Relaxed structures: Cr3Rh on amorphous ZrO2

The learned potential PET-MAD made the oxide and the electrode by melting and quenching. DFT then relaxed the atoms toward forces of 0.1 eV/Å.

A periodic stack of oxide and electrode (Cr74O84Rh24Zr42), relaxed in r2SCAN:
224
Lattice="10.5 0 0 0 10.5 0 0 0 25.7388" pbc="T T T"
Zr 3.48 2.556 0.077
Zr 1.127 6.277 0.272
O 3.324 7.636 0.339
Zr 9.466 9.608 0.646
Zr 10.128 2.65 0.835
O 8.096 7.878 0.825
O 3.437 0.566 1.047
Zr 6.915 1.355 1.108
O 0.546 4.504 1.075
O 0.32 0.645 1.235
O 5.307 2.897 1.219
O 0.297 8.019 1.21
O 8.102 3.086 1.47
O 5.267 8.823 1.58
O 4.966 5.908 1.743
Zr 6.784 4.714 1.837
O 7.898 10.165 1.832
O 2.713 2.881 1.996
O 2.144 6.238 2.161
Zr 1.958 0.456 2.483
Zr 7.109 8.275 2.484
O 2.564 9.036 2.493
Zr 3.895 7.479 2.609
O 7.669 6.206 2.801
O 0.097 2.759 2.993
O 6.145 1.259 3.072
Zr 1.454 4.376 3.095
Zr 0.88 7.828 3.23
Zr 4.529 2.663 3.271
O 0.03 5.885 3.495
O 5.922 4.154 3.579
O 0.542 9.85 3.697
O 8.745 8.325 3.778
O 5.533 7.683 3.876
O 3.074 1.146 4.044
O 3.196 4.067 4.193
O 8.659 0.886 4.4
O 2.555 7.305 4.391
Zr 8.883 6.352 4.57
O 8.41 4.281 4.659
Zr 9.678 2.683 4.895
Zr 6.742 0.906 5.1
O 5.187 10.107 5.134
O 5.358 2.424 5.288
O 0.912 3.931 5.272
Zr 9.794 9.807 5.34
O 0.014 7.687 5.365
Zr 6.511 4.142 5.692
O 7.074 6.377 5.712
Zr 3.305 0.102 5.829
Zr 5.82 8.184 5.822
O 7.574 9.408 5.846
O 0.132 1.192 5.929
Zr 2.803 3.862 6.186
O 4.684 4.969 6.196
Zr 1.952 7.485 6.336
O 1.545 9.574 6.265
O 7.746 2.381 6.449
O 3.838 8.518 6.433
O 3.113 1.929 6.753
O 2.546 5.707 7.186
Rh 0.006 4.191 7.329
Rh 9.932 7.247 7.499
Cr 7.632 6.25 7.576
Cr 10.235 1.297 7.739
Cr 7.724 9.37 7.741
Cr 4.747 5.762 7.848
Cr 7.914 1.043 8.18
Cr 8.094 3.496 8.169
Cr 1.553 9.512 8.237
Cr 3.995 9.082 8.267
Cr 3.633 1.286 8.46
Rh 5.923 7.725 8.682
Cr 9.694 9.537 8.765
Cr 1.583 5.682 8.889
Cr 5.722 0.019 8.955
Cr 6.52 5.065 8.993
Rh 5.588 2.782 9.085
Cr 9.279 5.302 9.103
Cr 1.284 0.961 9.196
Cr 1.465 3.645 9.443
Cr 9.746 2.761 9.451
Cr 8.26 7.517 9.675
Rh 3.87 4.795 9.791
Cr 0.229 7.29 9.768
Rh 2.92 7.589 9.795
Cr 3.304 10.215 10.156
Cr 9.547 0.561 10.312
Cr 7.404 1.827 10.284
Cr 7.355 9.714 10.272
Cr 3.427 2.402 10.467
Cr 1.11 9.399 10.807
Cr 7.904 4.052 10.899
Cr 5.162 0.966 11.045
Rh 6.227 6.27 11.003
Cr 5.277 8.69 10.994
Cr 0.18 4.445 11.133
Cr 1.306 1.909 11.283
Cr 9.557 8.779 11.456
Cr 5.406 3.845 11.64
Rh 9.048 6.248 11.796
Cr 3.914 6.283 11.783
Cr 1.248 6.833 11.784
Cr 9.328 2.337 11.854
Cr 2.415 4.403 12.095
Cr 3.337 8.644 12.094
Rh 7.95 0.283 12.39
Cr 2.748 0.455 12.546
Rh 7.319 8.166 12.458
Cr 0.037 0.4 12.587
Cr 6.79 2.491 12.781
Cr 3.695 2.656 12.832
Cr 6.728 5.165 13.1
Rh 5.316 10.201 13.091
Cr 9.018 4.011 13.189
Cr 1.201 8.937 13.152
Cr 0.972 2.818 13.339
Cr 0.436 5.329 13.543
Cr 4.213 5.375 13.812
Cr 2.309 6.766 13.8
Cr 10.063 7.513 13.783
Cr 4.895 7.66 13.829
Cr 9.421 9.722 14.289
Cr 9.455 1.606 14.353
Cr 7.049 0.949 14.579
Cr 8.636 5.94 14.638
Cr 3.335 9.009 14.594
Rh 1.309 0.383 14.723
Cr 3.582 1.38 14.714
Rh 5.249 3.337 14.683
Cr 2.525 4.15 14.905
Cr 7.628 3.63 15.009
Rh 7.116 8.256 14.982
Cr 10.243 3.977 15.412
Rh 6.242 5.748 15.473
Cr 1.135 8.492 15.695
Rh 5.209 10.105 15.729
Cr 0.638 6.201 15.794
Cr 3.028 6.601 15.975
Cr 1.094 2.4 16.098
Cr 7.956 10.162 16.232
Rh 9.408 7.86 16.368
Cr 8.745 2.272 16.481
Cr 5.23 7.631 16.515
Cr 6.195 1.736 16.604
Cr 2.672 0.238 16.823
Rh 3.709 2.674 16.79
Rh 10.296 0.156 16.909
Rh 8.767 5.144 16.963
Cr 4.185 5.233 17.036
Cr 6.386 3.723 17.07
Rh 1.606 4.563 17.308
Rh 3.274 8.546 17.435
Cr 6.274 8.91 17.684
Cr 10.305 2.662 17.941
Cr 7.88 1.165 18.048
Rh 4.917 0.318 18.199
Cr 1.883 1.45 18.181
Rh 8.607 9.201 18.48
O 6.431 3.912 18.915
O 4.347 5.396 18.966
O 8.292 5.579 19.173
Zr 10.351 5.864 19.364
Zr 6.286 6.293 19.351
O 6.872 8.334 19.385
O 3.021 2.393 19.501
O 1.004 7.507 19.462
O 1.759 5.017 19.561
O 10.141 3.492 19.735
Zr 3.006 6.816 19.829
Zr 0.369 9.403 19.813
O 1.283 0.707 19.923
O 7.773 1.703 19.885
O 5.153 1.263 20.011
Zr 4.812 3.339 20.068
Zr 8.09 3.693 20.23
Zr 6.782 10.463 20.401
Zr 3.344 0.258 20.504
O 8.872 9.841 20.524
Zr 1.576 3.199 20.686
O 4.948 7.249 20.684
O 2.578 8.949 20.942
O 6.441 4.977 21.064
O 9.998 5.763 21.35
O 3.419 4.047 21.372
O 2.674 6.5 21.826
O 5.776 2.717 21.856
O 0.162 8.708 21.872
O 5.145 10.058 21.85
O 2.56 1.456 21.992
O 8.531 3.48 22.239
Zr 5.309 7.996 22.543
O 7.441 0.572 22.6
O 1.129 3.838 22.627
O 7.348 8.23 22.635
Zr 8.957 9.56 22.568
Zr 1.855 8.126 22.841
O 10.135 0.818 23
Zr 6.308 4.363 23.081
Zr 2.877 4.865 23.162
Zr 9.872 5.055 23.231
O 7.863 5.66 23.311
O 4.851 5.852 23.333
Zr 5.413 1.33 23.366
O 3.722 8.617 23.597
Zr 1.594 0.969 23.709
Zr 8.629 2.023 23.695
O 1.429 6.341 23.911
O 4.322 3.249 23.959
O 3.659 0.793 24.34
O 6.777 2.657 24.278
O 1.441 9.6 24.252
O 9.078 8.964 24.514
O 9.689 3.452 24.651
Zr 7.839 7.197 24.678
O 5.797 7.884 24.747
O 9.722 6.256 24.945
O 1.535 2.278 25.234
O 5.918 0.35 25.305
O 3.028 4.931 25.351
Zr 4.691 6.218 25.504
O 8.75 1.112 25.607
O 6.634 5.436 25.576
Zr 4.249 9.514 25.603

A periodic stack of oxide and electrode (Cr74O84Rh24Zr42), relaxed in r2SCAN:
224
Lattice="10.5 0 0 0 10.5 0 0 0 26.1934" pbc="T T T"
Zr 7.19 1.093 0.232
Zr 2.488 3.59 0.319
Zr 3.979 0.084 0.424
Zr 7.009 5.761 0.605
Zr 9.42 3.261 0.83
O 2.919 1.669 0.994
O 0.702 4.566 1.122
Zr 9.238 8.792 1.093
O 3.156 6.598 1.162
O 7.535 2.745 1.559
O 0.143 7.039 1.661
Zr 2.013 8.318 1.662
O 5.424 0.966 1.796
O 8.645 4.99 1.823
O 8.35 0.19 1.91
O 7.825 7.59 1.965
O 10.466 2.241 2.059
O 0.372 9.601 2.082
O 5.931 5.099 2.203
O 3.396 3.769 2.289
O 3.39 9.71 2.276
Zr 3.682 1.865 3.033
Zr 3.824 5.681 2.988
Zr 0.005 5.428 3.068
Zr 10.193 0.671 3.206
Zr 7.298 3.972 3.391
Zr 6.911 0.674 3.531
O 2.549 7.502 3.548
O 5.988 9.371 3.513
O 1.816 1.2 3.565
O 1.744 5.116 3.937
O 5.137 7.127 3.876
Zr 7.207 7.826 3.874
O 5.877 2.548 3.952
O 8.528 1.969 4.072
O 8.512 9.605 4.113
O 9.298 4.352 4.335
Zr 4.07 8.93 4.294
O 10.065 6.947 4.386
O 4.207 0.475 4.652
O 7.172 5.73 4.657
O 4.175 4.923 4.794
O 2.218 9.316 5.241
O 10.396 0.53 5.261
O 3.395 2.57 5.264
Zr 1.327 7.486 5.505
O 6.722 0.575 5.63
Zr 2.045 0.874 5.622
O 0.936 2.824 5.835
Zr 9.463 2.501 5.904
Zr 2.398 4.344 5.857
O 7.836 7.864 5.896
Zr 8.933 5.936 5.974
Zr 5.199 1.793 6.123
Zr 5.149 6.221 6.053
O 4.785 8.269 6.189
Zr 8.77 9.774 6.196
O 0.486 5.561 6.446
O 2.904 6.419 6.353
O 5.744 3.777 6.583
O 10.464 8.595 6.558
O 8.493 4.056 6.805
O 8.732 1.101 7.19
Rh 1.184 2.203 7.917
Cr 6.939 4.534 7.854
Rh 7.449 7.297 7.925
Cr 4.533 4.061 8.105
Cr 4.502 8.478 8.085
Cr 0.622 9.528 8.116
Rh 3.015 10.429 8.239
Cr 0.79 5.257 8.317
Cr 3.188 5.827 8.272
Cr 9.787 0.563 8.69
Rh 9.261 3.644 8.982
Cr 5.52 6.107 9.07
Cr 2.391 8.052 9.122
Rh 3.873 2.161 9.175
Rh 10.054 6.963 9.246
Cr 8.514 9.054 9.422
Cr 6.31 3.603 9.595
Cr 1.863 3.841 9.621
Cr 6.097 8.541 9.719
Cr 5.249 0.098 9.856
Rh 7.682 1.178 9.986
Rh 7.788 5.857 10.083
Rh 1.255 1.154 10.262
Cr 0.461 8.957 10.313
Cr 4.021 7.195 10.424
Cr 3.838 4.419 10.568
Cr 1.762 5.976 10.654
Cr 2.613 9.699 10.769
Cr 10.166 5.018 10.917
Cr 10.001 2.577 11.026
Cr 9.648 0.087 11.277
Cr 7.949 3.578 11.267
Rh 5.672 2.212 11.416
Cr 7.303 9.575 11.453
Cr 5.881 5.049 11.639
Rh 9.025 7.821 11.611
Cr 4.769 9.784 11.807
Rh 3.296 1.325 11.95
Cr 5.877 7.377 11.896
Cr 2.477 7.931 11.984
Rh 1.707 3.611 12.217
Cr 8.116 5.692 12.541
Rh 7.894 1.386 12.596
Cr 0.574 8.899 12.715
Rh 3.434 5.799 12.758
Cr 0.559 5.793 12.876
Cr 0.827 1.05 12.987
Cr 4.308 3.598 12.991
Rh 9.665 3.622 13.292
Cr 9.014 9.768 13.377
Cr 6.439 9.801 13.559
Cr 2.548 9.918 13.605
Cr 6.959 3.469 13.686
Cr 7.31 7.697 13.844
Rh 4.424 8.034 13.837
Cr 5.447 1.647 13.867
Cr 5.872 5.721 14.022
Rh 9.683 7.373 14.213
Cr 2.994 2.047 14.26
Cr 9.467 1.203 14.541
Rh 1.856 7.325 14.452
Cr 2.28 4.607 14.715
Cr 8.043 5.178 14.786
Cr 0.953 2.814 14.904
Cr 4.487 10.237 14.951
Cr 0.445 9.59 15.097
Cr 7.098 1.075 15.197
Cr 4.614 3.929 15.293
Cr 0.057 5.357 15.389
Cr 4.154 6.193 15.494
Cr 6.088 8.047 15.7
Cr 8.414 9.332 15.672
Cr 2.253 0.655 15.826
Cr 9.066 3.066 15.806
Cr 6.747 3.188 15.984
Cr 2.872 8.706 16.308
Cr 4.645 1.567 16.394
Cr 8.368 6.905 16.359
Cr 0.053 0.942 16.567
Cr 0.141 7.788 16.567
Cr 6.101 5.547 16.733
Cr 2.972 3.254 16.762
Rh 2.139 6.087 16.925
Rh 6.337 10.067 17.06
Cr 8.422 1.061 17.15
Cr 8.45 4.802 17.238
Rh 0.649 3.638 17.305
Cr 3.943 10.235 17.623
Rh 4.508 7.453 17.669
Cr 9.155 9.318 17.665
Cr 10.237 5.89 17.786
Cr 7.116 7.549 17.846
Cr 1.388 9.288 17.8
Cr 5.369 3.237 17.959
Cr 4.123 4.777 18.067
Rh 2.003 1.316 18.201
Cr 9.52 2.471 18.616
Cr 10.25 0.678 18.99
O 8.231 8.551 19.202
O 4.393 10.184 19.433
O 0.101 6.337 19.544
Zr 2.324 6.63 19.674
O 5.76 2.696 19.771
O 1.38 8.636 19.807
O 3.601 4.914 19.934
Zr 6.332 9.744 19.881
O 8.896 3.313 20.191
Zr 9.849 8.163 20.406
O 9.839 10.318 20.571
O 6.279 7.985 20.756
Zr 2.868 9.914 20.769
O 7.355 0.67 20.906
Zr 4.163 3.196 20.935
O 3.483 7.773 20.904
Zr 10.11 4.825 21.024
O 2.856 1.558 21.267
Zr 7.199 2.835 21.324
O 1.505 5.807 21.426
O 9.092 6.487 21.532
O 5.881 4.292 21.947
O 4.742 9.812 21.898
Zr 5.025 7.656 22.239
Zr 8.817 0.129 22.336
O 5.389 2.034 22.466
O 0.675 3.703 22.554
O 8.662 4.266 22.592
O 9.81 8.771 22.551
O 1.968 9.992 22.676
O 8.17 1.95 22.938
O 3.317 3.541 22.944
Zr 2.07 1.603 23.245
Zr 2.171 5.269 23.226
O 0.035 1.049 23.283
O 6.958 7.207 23.313
O 7.173 9.911 23.404
Zr 5.332 0.362 23.58
O 4.299 5.876 23.56
Zr 8.489 6.008 23.578
O 2.449 7.421 23.617
Zr 0.893 8.584 23.802
Zr 9.735 2.884 23.868
O 0.037 6.52 23.851
Zr 5.333 3.785 24.014
O 4.884 8.519 24.115
O 3.512 0.828 24.52
O 6.887 4.879 24.932
Zr 6.868 8.47 24.927
O 6.082 2.06 24.967
O 1.346 2.754 24.955
O 9.547 4.535 25.218
O 2.018 5.551 25.295
Zr 3.79 7.021 25.316
O 8.909 1.946 25.598
O 4.166 4.128 25.646
O 8.46 7.009 25.651
O 5.771 10.161 25.721
O 0.388 8.36 25.791
O 8.265 9.717 25.805
Zr 0.151 6.138 25.937
O 2.977 8.849 26.06
O 5.704 7.161 26.172

A periodic stack of oxide and electrode (Cr74O84Rh24Zr42), relaxed in r2SCAN:
224
Lattice="10.5 0 0 0 10.5 0 0 0 25.8727" pbc="T T T"
O 2.932 2.107 0.119
Zr 7.608 9.423 0.145
O 5.551 5.308 0.208
Zr 7.536 2.103 0.319
O 9.435 3.177 0.277
Zr 3.868 4.074 0.276
O 1.653 8.183 0.547
O 5.434 2.484 0.636
O 0.88 0.704 0.816
O 9.586 8.766 0.881
O 8.683 0.563 1.087
O 6.182 0.164 1.175
O 2.806 5.65 1.151
O 7.899 5.892 1.195
O 3.429 10.23 1.296
O 0.163 5.791 1.698
Zr 5.928 6.661 1.712
O 1.208 3.26 1.761
O 4.506 8.045 1.926
O 7.199 8.306 2.021
Zr 2.457 1.554 2.205
O 7.561 3.041 2.202
Zr 9.62 3.762 2.317
O 3.804 3.618 2.416
Zr 9.101 7.138 2.447
Zr 2.451 8.47 2.407
Zr 10.032 10.414 2.448
Zr 5.33 9.787 2.877
Zr 2.156 4.878 3.015
O 4.297 1.153 3.065
Zr 5.708 2.624 3.057
O 1.623 10.393 3.097
O 0.25 8.37 3.153
O 9.986 1.901 3.257
O 8.743 5.238 3.384
O 5.86 6.007 3.527
O 2.334 6.819 3.68
O 6.609 0.868 3.759
O 3.668 9.241 4.003
O 8.907 9.942 4.017
O 0.409 4.253 4.136
O 2.252 2.111 4.422
O 8.768 7.356 4.556
O 6.185 8.899 4.609
O 5.525 3.185 4.945
O 2.875 4.769 5.048
Zr 2.627 0.027 5.137
Zr 0.217 2.287 5.182
Zr 9.394 5.376 5.276
Zr 6.245 6.983 5.261
Zr 10.302 8.706 5.277
Zr 7.383 10.358 5.291
O 0.544 0.307 5.43
O 9.035 3.368 5.838
O 7.371 5.345 5.796
Zr 2.561 6.651 5.875
Zr 3.517 3.09 6.039
O 0.388 6.587 6.047
O 1.902 8.691 5.957
O 4.136 1.033 6.073
O 4.544 6.806 6.206
Zr 6.943 3.458 6.499
O 8.973 9.696 6.465
O 7.191 1.418 6.555
O 1.428 2.957 6.796
O 4.926 4.257 7.108
Rh 7.664 6.411 7.613
Cr 3.833 0.613 7.873
Cr 10.247 6.947 7.93
Cr 8.871 8.598 7.853
Cr 2.067 9.028 7.954
Cr 4.907 5.947 8.15
Cr 1.882 1.65 8.212
Rh 9.9 0.744 8.389
Cr 7.178 1.143 8.414
Cr 0.178 3.473 8.373
Rh 6.337 8.616 8.466
Cr 5.055 3.229 8.703
Rh 2.432 6.497 8.743
Cr 3.974 8.627 8.849
Rh 8.84 4.773 9.433
Cr 6.974 3.098 9.477
Rh 0.205 9.042 9.512
Cr 1.516 4.079 9.615
Cr 6.327 5.602 9.649
Cr 5.333 0.816 9.684
Cr 7.963 10.018 9.662
Cr 3.264 2.312 9.802
Rh 8.328 7.369 9.936
Cr 2.71 10.318 9.966
Cr 9.068 2.217 10.05
Rh 3.92 4.74 10.137
Cr 0.293 6.317 10.08
Cr 0.899 1.625 10.319
Cr 2.177 7.964 10.736
Cr 4.356 7.247 10.812
Rh 5.688 9.341 10.915
Cr 5.295 2.796 11.328
Cr 7.252 1.312 11.361
Cr 9.466 0.14 11.456
Rh 10.331 3.903 11.524
Cr 2.293 5.824 11.612
Cr 7.515 4.086 11.692
Cr 1.254 9.937 11.698
Cr 6.455 6.727 11.758
Rh 10.075 7.953 11.842
Cr 7.831 9.015 11.848
Cr 3.19 1.232 11.998
Cr 2.403 3.446 12.012
Cr 8.717 5.972 11.991
Cr 4.856 4.883 12.378
Rh 3.671 9.337 12.476
Cr 0.751 1.536 12.652
Cr 5.694 0.591 12.9
Cr 8.931 2.205 12.874
Cr 0.646 5.657 13.107
Rh 1.734 7.921 13.242
Cr 5.775 8.487 13.38
Rh 4.347 2.734 13.641
Cr 6.772 3.051 13.566
Cr 4.08 6.718 13.606
Cr 10.038 9.75 13.559
Cr 6.712 5.779 13.822
Cr 7.943 7.911 13.806
Cr 7.772 0.443 13.886
Cr 8.781 4.692 13.866
Cr 0.391 3.331 14.045
Cr 1.904 10.457 14.025
Cr 2.612 4.758 14.068
Cr 10.078 7.126 14.403
Cr 2.266 2.266 14.698
Rh 4.181 0.358 14.856
Cr 10.342 1.009 15.041
Cr 3.342 8.502 15.068
Cr 4.85 4.558 15.211
Cr 6.309 9.706 15.222
Cr 1.796 6.623 15.295
Cr 8.611 2.81 15.396
Cr 6.099 1.976 15.493
Cr 8.789 9.148 15.521
Cr 0.066 4.855 15.607
Rh 5.921 7.209 15.641
Cr 0.816 8.876 15.63
Cr 6.987 4.488 15.883
Rh 8.553 6.537 16.076
Rh 7.995 0.7 16.548
Cr 3.707 6.534 16.459
Rh 2.081 0.508 16.557
Cr 0.53 2.646 16.579
Rh 2.471 4.364 16.563
Rh 4.077 2.325 16.726
Rh 4.555 9.175 17.042
Cr 10.292 10.39 17.087
Cr 0.683 6.592 17.253
Cr 1.97 8.465 17.421
Cr 6.727 2.773 17.46
Rh 8.884 4.325 17.513
Cr 7.419 8.699 17.453
Rh 5.011 4.754 17.753
Cr 9.723 8.238 17.758
Cr 5.925 0.304 17.91
Cr 9.541 2.019 17.932
Cr 7.048 6.364 18.188
Cr 5.268 7.112 18.243
O 1.327 6.141 18.995
O 6.978 9.703 19.033
O 1.986 9.382 19.196
Zr 4.378 2.522 19.436
O 6.469 2.673 19.439
O 4.768 0.521 19.505
O 10.012 8.289 19.587
O 10.031 1.881 19.662
Zr 3.14 5.516 19.723
Zr 3.854 9.267 19.731
Zr 0.24 10.376 19.824
O 2.624 3.614 19.884
Zr 7.624 4.26 20.002
O 4.675 7.358 20.038
O 7.292 6.402 20.184
Zr 8.043 8.495 20.323
O 9.622 4.567 20.382
Zr 0.191 6.396 20.681
O 1.481 1.018 21.061
Zr 0.421 3.012 21.178
O 9.178 10.133 21.261
O 1.812 7.539 21.393
O 4.164 2.312 21.634
O 6.333 4.246 21.66
O 3.948 5.437 21.679
O 1.167 4.936 21.774
O 9.273 7.292 21.759
O 3.77 9.783 21.839
Zr 5.82 6.433 21.876
O 6.832 8.516 21.979
O 6.751 0.988 22.314
O 9.405 2.472 22.29
Zr 2.803 1.073 22.591
Zr 5.789 2.738 22.912
Zr 8.719 0.736 22.962
O 4.645 7.721 22.998
Zr 5.541 9.704 23.032
O 1.689 2.71 23.111
Zr 2.705 4.592 23.124
Zr 2.605 8.089 23.08
O 7.28 6.061 23.264
Zr 8.971 7.434 23.71
O 4.562 1.042 23.795
O 2.172 9.973 23.954
O 4.343 3.807 24.073
O 2.634 6.349 24.142
O 0.575 7.828 24.133
O 9.068 9.43 24.193
O 10.417 1.027 24.328
O 7.145 3.383 24.507
O 7.379 0.685 24.724
O 9.603 5.834 24.83
O 5.463 9.401 24.968
O 1.736 4.306 25.104
Zr 7.529 5.312 25.158
O 7.483 7.573 25.174
Zr 0.453 9.658 25.209
Zr 0.785 2.478 25.476
Zr 1.09 6.284 25.704
Zr 4.582 0.612 25.83

A periodic stack of oxide and electrode (Cr74O84Rh24Zr42), relaxed in r2SCAN:
224
Lattice="10.5 0 0 0 10.5 0 0 0 25.7849" pbc="T T T"
O 5.981 3.586 0.036
Zr 7.205 8.356 0.036
Zr 7.662 4.893 0.052
Zr 3.548 9.107 0.081
O 8.625 2.544 0.282
O 8.043 10.188 0.317
Zr 6.749 1.445 0.372
Zr 4.207 5.35 0.397
O 10.492 0.953 1.22
O 8.376 6.914 1.172
O 3.844 7.308 1.159
O 0.53 3.505 1.364
O 5.016 1.338 1.474
O 10.43 8.796 1.463
O 2.685 9.865 1.727
O 3.327 3.96 1.805
O 0.539 6.284 1.764
O 6.133 8.674 1.945
O 8.164 4.221 2.021
O 5.656 5.687 1.974
Zr 9.309 2.416 2.314
O 7.538 1.34 2.4
Zr 1.531 4.748 2.63
Zr 0.966 10.228 2.66
Zr 9.545 7.434 2.837
Zr 3.957 2.108 2.897
Zr 4.822 7.315 2.963
Zr 6.71 10.146 3.318
Zr 6.809 4.724 3.387
O 8.468 9.142 3.521
O 3.118 6.258 3.65
O 2.218 1.194 3.664
O 10.496 3.571 3.757
O 10.12 1.054 3.869
O 5.248 3.403 3.853
O 8.139 6.242 4
O 5.139 0.828 4.181
O 0.312 6.172 4.249
O 0.454 8.861 4.212
O 2.506 3.635 4.4
O 5.563 6.053 4.547
O 5.561 8.688 4.508
O 7.828 3.505 4.733
Zr 1.003 2.254 5.058
Zr 9.517 4.855 5.14
O 7.54 0.553 5.185
Zr 3.839 4.944 5.171
Zr 9.378 10.055 5.325
Zr 6.265 2.22 5.483
Zr 1.313 7.364 5.733
Zr 6.867 7.123 5.846
O 8.3 8.473 6.073
Zr 4.565 9.765 6.169
O 0.479 0.676 6.287
O 5.286 4.055 6.277
O 2.701 8.897 6.252
O 2.651 5.938 6.417
O 0.156 3.732 6.504
O 8.341 5.724 6.54
O 4.672 1.352 6.583
O 5.324 7.89 6.971
Cr 1.136 9.575 7.503
Cr 10.018 5.686 7.673
Cr 8.73 8.439 7.921
Cr 5.763 4.346 8.006
Rh 7.851 0.485 8.108
Rh 3.003 0.871 8.178
Cr 0.355 0.999 8.243
Cr 2.136 5.502 8.236
Cr 7.525 5.751 8.184
Cr 5.468 1.758 8.283
Cr 3.009 8.48 8.403
Cr 0.323 7.66 8.522
Cr 7.269 3.01 8.649
Cr 0.675 3.774 8.559
Cr 5.97 7.277 8.631
Rh 5.308 9.864 8.79
Rh 3.273 3.381 8.938
Cr 9.037 4.413 9.676
Rh 4.313 5.809 9.664
Cr 8.531 7.117 9.74
Rh 9.72 9.836 9.682
Rh 9.399 2.012 9.802
Cr 7.265 9.024 9.847
Cr 1.888 9.683 9.805
Cr 0.33 5.672 10.04
Cr 2.201 7.038 10.067
Cr 1.642 1.781 10.157
Cr 4.173 0.897 10.3
Cr 6.928 1.043 10.289
Cr 5.314 3.008 10.258
Rh 6.764 5.033 10.418
Cr 4.199 8.517 10.644
Cr 2.287 4.348 10.975
Cr 0.043 7.865 11.125
Cr 0.147 3.569 11.559
Rh 6.147 7.278 11.637
Cr 7.93 3.179 11.721
Rh 8.921 5.841 11.789
Cr 5.97 9.991 11.806
Cr 8.53 0.899 11.934
Cr 0.415 10.075 11.872
Cr 3.204 0.21 12.028
Cr 4.752 4.624 11.96
Cr 3.14 2.666 12.141
Cr 3.517 6.449 12.08
Cr 2.056 8.349 12.081
Rh 8.403 8.718 12.249
Rh 5.55 1.912 12.505
Rh 1.004 5.909 12.552
Cr 1.131 1.448 12.684
Cr 6.729 4.954 12.983
Cr 4.249 8.509 13.038
Cr 9.479 2.151 13.675
Cr 0.149 8.097 13.734
Cr 7.415 0.239 13.777
Cr 1.019 3.53 13.771
Cr 9.212 4.582 13.796
Cr 2.986 4.681 13.783
Cr 7.786 6.713 13.856
Cr 7.445 2.709 13.973
Cr 2.241 10.001 13.973
Cr 10.065 10.262 13.986
Cr 5.172 6.322 14.053
Cr 6.358 8.515 14.054
Cr 4.837 10.382 14.073
Cr 3.222 1.846 14.389
Cr 4.911 3.608 14.359
Rh 2.472 7.17 14.375
Cr 0.701 5.565 15.14
Rh 8.591 8.786 15.083
Rh 0.83 1.465 15.357
Cr 6.711 4.679 15.442
Rh 5.959 1.628 15.575
Cr 4.275 8.209 15.625
Cr 9.439 3.561 15.819
Rh 8.952 6.174 15.815
Cr 1.598 9.467 15.84
Cr 8.643 1.114 15.875
Cr 4.056 5.22 15.888
Cr 1.836 3.737 15.996
Cr 6.442 9.773 16.197
Cr 3.87 0.125 16.291
Cr 6.288 6.884 16.486
Rh 3.965 2.745 16.822
Cr 2.328 6.438 16.818
Rh 0.204 7.681 16.759
Rh 10.233 10.252 17.08
Cr 7.553 2.269 17.199
Cr 2.387 1.002 17.407
Cr 0.082 2.693 17.537
Rh 8.065 8.228 17.544
Rh 7.961 4.613 17.63
Cr 0.301 4.948 17.666
Cr 5.496 9.027 17.729
Cr 5.299 4.673 17.784
Rh 2.745 8.688 17.759
Cr 2.544 4.629 18.022
Cr 4.481 6.66 17.954
O 7.469 1.695 19.01
O 9.815 9.637 19.114
O 0.156 2.019 19.277
O 2.694 0.723 19.353
O 5.659 9.953 19.396
O 0.153 5.638 19.518
Zr 0.208 7.67 19.492
O 5.173 3.707 19.641
Zr 6.788 6.977 19.594
O 7.822 5.319 19.676
O 4.623 7.412 19.757
O 1.959 8.72 19.765
Zr 7.752 10.238 19.771
O 2.514 4.182 19.887
Zr 7.231 3.441 20.061
Zr 0.725 0.221 20.303
Zr 3.611 2.36 20.324
Zr 3.883 9.519 20.308
Zr 0.46 3.729 20.353
Zr 4.103 5.456 20.555
O 7.789 8.331 20.71
O 9.312 0.585 21.069
O 8.999 3.468 21.252
O 1.683 2.083 21.374
O 4.237 0.807 21.534
O 10.471 8.373 21.485
O 5.83 5.911 21.605
O 6.59 2.675 21.846
O 7.003 10.476 21.857
O 3.897 3.711 22.03
O 1.885 10.089 21.963
O 3.1 6.492 22.072
O 4.517 8.718 22.146
O 0.72 4.621 22.207
Zr 8.721 8.573 22.549
Zr 8.361 1.54 22.593
O 8.562 6.584 22.656
Zr 9.283 4.823 22.954
Zr 2.255 8.314 23.051
Zr 2.463 1.324 23.224
Zr 5.367 6.967 23.278
Zr 5.419 10.401 23.263
Zr 5.571 3.335 23.501
Zr 2.327 5.051 23.471
O 9.637 2.726 23.628
O 1.035 6.695 23.646
O 9.191 10.362 23.603
O 6.723 8.51 23.672
O 7.42 4.351 23.835
O 4.375 1.75 23.934
O 3.283 10.033 24.004
O 6.832 1.425 24.097
O 4.439 5.029 24.123
O 1.921 3.16 24.204
O 3.75 7.571 24.378
O 0.958 0.87 24.614
O 9.238 8.116 24.814
O 9.691 5.098 25.049
O 1.399 8.699 25.082
Zr 0.237 2.664 25.299
O 6.278 6.461 25.255
O 5.45 9.827 25.402
Zr 10.086 9.982 25.412
O 2.236 5.528 25.566
Zr 0.329 6.87 25.585
